Relaxed structures from a DFT study of gaseous Ga(NEt2)2; name: bis(diethylamido)gallium

They can include metastable forms and fragments. An ion may have rearranged or come apart. Learned potentials proposed many of the starting structures.

The neutral form of Ga(NEt2)2 (8 C, 1 Ga, 20 H and 2 N atoms, doublet), relaxed in ωB97X-D3(BJ):
31
pbc="F F F"
Ga -0.011 -1.026 0.157
C -0.444 0.508 -3.215
C -0.774 0.947 -1.787
N -1.248 -0.116 -0.907
C -2.539 -0.67 -1.284
C -3.134 -1.547 -0.19
H 0.336 -0.271 -3.208
H -1.325 0.098 -3.733
H -0.074 1.359 -3.81
H 0.127 1.392 -1.336
H -1.539 1.749 -1.82
H -3.23 0.172 -1.488
H -2.488 -1.254 -2.225
H -4.131 -1.915 -0.478
H -3.231 -0.983 0.752
H -2.499 -2.428 0.002
C 0.464 1.408 2.94
C 0.789 1.414 1.445
N 1.244 0.136 0.906
C 2.53 -0.304 1.424
C 3.11 -1.462 0.623
H -0.325 0.67 3.161
H 0.108 2.399 3.266
H 1.344 1.154 3.551
H -0.11 1.722 0.888
H 1.563 2.182 1.243
H 2.478 -0.595 2.492
H 3.232 0.553 1.379
H 4.104 -1.747 1.003
H 3.209 -1.191 -0.44
H 2.463 -2.354 0.689

The cation of Ga(NEt2)2 (8 C, 1 Ga, 20 H and 2 N atoms, charge +1, singlet), relaxed in ωB97X-D3(BJ):
31
pbc="F F F"
Ga -0.077 -0.25 -0.09
C -1.356 1.14 1.986
C 0.135 1.144 2.281
N 0.848 0.373 1.261
C 2.31 0.266 1.365
C 3.043 1.553 1.002
H -1.573 1.623 1.013
H -1.762 0.111 1.983
H -1.927 1.7 2.739
H 0.33 0.695 3.271
H 0.511 2.18 2.307
H 2.553 -0.042 2.396
H 2.648 -0.556 0.713
H 4.13 1.411 1.101
H 2.757 2.385 1.663
H 2.83 1.85 -0.037
C -0.426 1.199 -2.537
C -1.084 -0.162 -2.693
N -0.918 -0.939 -1.467
C -1.459 -2.295 -1.404
C -1.157 -2.91 -0.047
H -0.531 1.811 -3.444
H 0.659 1.098 -2.347
H -0.889 1.775 -1.714
H -0.635 -0.711 -3.538
H -2.16 -0.046 -2.91
H -1.014 -2.904 -2.209
H -2.548 -2.263 -1.577
H -1.545 -3.935 0.034
H -0.066 -2.97 0.13
H -1.627 -2.329 0.768

The anion of Ga(NEt2)2 (8 C, 1 Ga, 20 H and 2 N atoms, charge -1, singlet), relaxed in ωB97X-D3(BJ):
31
pbc="F F F"
Ga 1.623 -0.09 -0.887
C -0.832 1.343 2.293
C 0.207 0.343 1.759
N 1.106 0.868 0.76
C 2.01 1.894 1.227
C 2.936 1.493 2.388
H -0.352 2.182 2.825
H -1.42 1.768 1.464
H -1.528 0.855 3
H -0.32 -0.516 1.315
H 0.747 -0.076 2.64
H 2.649 2.182 0.372
H 1.475 2.827 1.521
H 3.658 2.299 2.612
H 3.499 0.584 2.121
H 2.376 1.285 3.315
C -2.487 -1.155 -0.479
C -1.396 -0.274 -1.111
N -0.12 -0.922 -1.3
C -0.117 -2 -2.261
C -0.558 -1.629 -3.687
H -3.412 -0.576 -0.301
H -2.143 -1.565 0.484
H -2.749 -2.007 -1.129
H -1.231 0.606 -0.47
H -1.81 0.135 -2.062
H -0.731 -2.868 -1.926
H 0.92 -2.383 -2.319
H -0.429 -2.485 -4.374
H -1.619 -1.329 -3.729
H 0.048 -0.787 -4.06
